Computed properties of NbVRe2B4 (Amm2)

NbVRe2B4 was modelled from NbVMo2B4 (Amm2; itself a constructed crystal) by replacing Mo by Re.

Method
Structure relaxed by r2SCAN in the program VASP. Relaxed separately: the machine-learned potential PET-OMAD-S.

Computing times, on virtual CPUs of a shared AMD EPYC server
Method | k-points | One run
r2SCAN (VASP) | 6×13×13 | 4.8 min on 6 CPUs
r2SCAN-L (VASP) | 6×13×13 | 6.1 min on 2 CPUs
PET-OMAD-S | n/a | under 1 s on 1 CPU
One run is the wall time to compute the 8-atom cell from scratch, at fixed geometry with those k-points, plus any analysis of its bands, orbitals and charges, which differs between methods.

The density of states is a broadened average over interpolated bands, and can be 20% or more from the value at the Fermi level itself.

Structure
The crystal is orthorhombic (Amm2). Its primitive cell in POSCAR format:
NbVRe2B4
1.0
6.151 0 0
0 1.563 4.1757
0 -1.563 4.1757
B V Nb Re
4 1 1 2
Direct
0 0.7106 0.7106
0.5 0.7003 0.7003
0.257 0.5827 0.5827
0.743 0.5827 0.5827
0.5 0.0036 0.0036
0 0.002 0.002
0.2664 0.293 0.293
0.7336 0.293 0.293

Stability
At 0 K, PET-OMAD-S finds no imaginary vibration in a supercell of 64 atoms.

Properties
Method | Formation energy (eV/atom) | Volume per atom (Å³) | Bulk modulus (GPa) | Density of states within 0.4 eV of E_F (states/eV per atom)
r2SCAN | −0.548 | 10.04 | n/a | 0.40
PET-OMAD-S | −0.563 | 9.91 | 287 | n/a

It has no band gap in r2SCAN, and the states at the Fermi level are mainly Re d and V d.